Relaxed surfaces of Hg2Cd2ZnSe5 (I-4m2)

Miller indices refer to the conventional cell with roughly a = 4.2 Å, c = 30.3 Å. A slab's termination, or an adsorbate's site, needn't be the most stable one. Unless it was free, the lattice is the bulk crystal's, which may come from another functional.

A (001) slab (4 Cd, 4 Hg, 10 Se and 2 Zn atoms), relaxed in r2SCAN with the first 10 atoms held:
20
Lattice="6.0353 0 0 0 6.0353 0 0 0 29.6474" pbc="T T F"
Se 4.526 1.509 11.989
Se 1.509 4.526 11.989
Cd 0 0 13.553
Cd 3.018 3.018 13.553
Se 1.509 1.509 15.127
Se 4.526 4.526 15.127
Zn 3.018 0 16.422
Zn 0 3.018 16.422
Se 4.526 1.509 17.716
Se 1.509 4.526 17.716
Hg 0 0 8.543
Se 1.726 1.727 8.72
Se 4.309 4.309 8.72
Hg 3.018 0 10.37
Hg 0 3.018 10.37
Cd 0 0 19.303
Cd 3.018 3.018 19.303
Se 1.725 1.292 20.923
Se 4.31 4.743 20.923
Hg 0 3.018 21.11

A (1 1 10) slab (10 Cd, 10 Hg, 25 Se and 5 Zn atoms), relaxed in r2SCAN:
50
Lattice="6.0353 0 0 0 21.465 0 0 0 23.2916" pbc="T T F"
Se 4.543 10.78 6.949
Se 4.568 6.362 7.027
Se 4.449 15.235 7.126
Se 4.665 1.926 7.291
Se 4.371 19.515 7.524
Hg 5.739 8.592 7.717
Hg 5.634 13.013 7.719
Cd 5.762 4.202 7.845
Cd 5.676 17.34 7.982
Zn 5.707 21.407 8.113
Hg 3.185 10.808 9.202
Hg 3.261 6.45 9.31
Cd 3.142 2.036 9.437
Se 1.659 8.616 9.447
Se 1.61 12.997 9.419
Cd 3.113 15.187 9.407
Se 1.698 4.258 9.526
Zn 3.094 19.341 9.595
Se 1.596 21.334 9.559
Se 1.584 17.354 9.695
Se 4.627 6.49 11.646
Hg 0.09 8.718 11.62
Se 4.556 10.88 11.558
Cd 0.068 13.034 11.565
Zn 0.052 17.223 11.646
Se 4.576 19.214 11.629
Se 4.556 2.1 11.734
Hg 0.09 4.262 11.671
Se 4.576 15.231 11.662
Cd 0.068 21.411 11.727
Se 1.584 17.092 13.596
Se 1.596 13.111 13.733
Zn 3.094 15.105 13.697
Se 1.659 4.364 13.845
Se 1.698 8.722 13.765
Cd 3.142 10.945 13.854
Cd 3.113 19.258 13.885
Se 1.61 21.448 13.873
Hg 3.261 6.53 13.982
Hg 3.185 2.172 14.089
Zn 5.707 13.039 15.178
Cd 5.676 17.105 15.31
Cd 5.762 8.778 15.446
Hg 5.739 4.388 15.575
Hg 5.634 21.433 15.573
Se 4.371 14.931 15.768
Se 4.665 11.055 16.001
Se 4.449 19.21 16.166
Se 4.543 2.201 16.342
Se 4.568 6.618 16.264

A (001) slab (2 Cd, 2 Hg, 5 Se and 1 Zn atoms), relaxed in r2SCAN with the first 4 atoms held:
10
Lattice="4.2676 0 0 0 4.2676 0 0 0 28.0495" pbc="T T F"
Cd 0 0 11.955
Se 0 2.134 13.529
Zn 2.134 2.134 14.824
Se 2.134 0 16.118
Se 0 2.134 7.264
Hg 2.134 2.134 8.713
Se 2.134 0 10.423
Cd 0 0 17.674
Se 0 2.134 19.279
Hg 2.134 2.134 20.938

A (100) slab (10 Cd, 10 Hg, 25 Se and 5 Zn atoms), relaxed in r2SCAN:
50
Lattice="4.2676 0 0 0 30.5348 0 0 0 22.9152" pbc="T T F"
Se 2.134 7.62 6.911
Se 2.134 19.688 6.888
Se 2.134 26.156 6.987
Se 2.134 1.225 7.058
Se 2.134 14.049 7.2
Hg 0 6.344 7.669
Cd 0 18.447 7.66
Hg 0 24.866 7.708
Zn 0 0.269 7.758
Cd 0 12.737 7.78
Hg 2.134 9.016 9.14
Hg 2.134 21.146 9.071
Cd 2.134 2.745 9.211
Se 0 4.337 9.32
Se 0 10.654 9.324
Zn 2.134 15.201 9.347
Se 0 22.783 9.275
Cd 2.134 27.49 9.256
Se 0 16.526 9.401
Se 0 29.081 9.437
Se 2.134 1.276 11.458
Hg 0 5.973 11.458
Se 2.134 7.585 11.458
Cd 0 12.231 11.458
Se 2.134 13.851 11.458
Cd 0 18.213 11.458
Se 2.134 19.787 11.458
Hg 0 24.323 11.458
Se 2.134 25.962 11.458
Zn 0 30.477 11.458
Se 0 16.526 13.515
Se 0 29.081 13.478
Se 0 4.337 13.595
Se 0 10.654 13.591
Zn 2.134 15.201 13.569
Se 0 22.783 13.64
Cd 2.134 2.745 13.704
Cd 2.134 27.49 13.66
Hg 2.134 9.016 13.775
Hg 2.134 21.146 13.844
Cd 0 12.737 15.135
Zn 0 0.269 15.157
Hg 0 6.344 15.246
Hg 0 24.866 15.207
Cd 0 18.447 15.255
Se 2.134 14.049 15.715
Se 2.134 1.225 15.857
Se 2.134 26.156 15.928
Se 2.134 7.62 16.004
Se 2.134 19.688 16.027

A (116) slab (8 Cd, 8 Hg, 20 Se and 4 Zn atoms), relaxed in r2SCAN with the first 18 atoms held:
40
Lattice="6.0353 0 0 0 17.7496 0 0 0 26.3925" pbc="T T F"
Se 4.526 8.55 10.935
Se 1.509 15.015 11.261
Hg 0 6.401 11.416
Se 4.526 4.257 11.898
Zn 3.018 13.132 11.898
Hg 0 2.114 12.381
Se 1.509 11.249 12.536
Se 4.526 17.715 12.862
Cd 3.018 9.126 13.031
Cd 0 15.6 13.362
Se 1.509 7.011 13.531
Se 4.526 13.476 13.857
Hg 3.018 4.862 14.011
Se 1.509 2.718 14.494
Zn 0 11.593 14.494
Hg 3.018 0.574 14.977
Se 4.526 9.71 15.132
Se 1.509 16.176 15.457
Se 4.365 2.969 7.529
Hg 0.001 4.619 8.247
Se 4.513 16.441 8.631
Cd 5.586 1.002 8.777
Se 1.663 6.118 9.241
Hg 2.982 3.874 9.744
Se 4.263 12.75 9.82
Zn 5.589 14.723 9.897
Se 1.591 1.591 10.272
Cd 3.032 17.128 10.723
Cd 5.604 10.842 10.876
Cd 2.586 13.883 15.517
Cd 0.015 7.598 15.67
Se 4.609 5.385 16.12
Zn 2.572 10.003 16.496
Hg 5.999 3.102 16.648
Se 1.245 11.975 16.573
Se 4.681 0.858 17.152
Cd 2.569 5.974 17.615
Se 1.495 8.284 17.761
Hg 3.019 2.357 18.146
Se 1.347 4.007 18.864
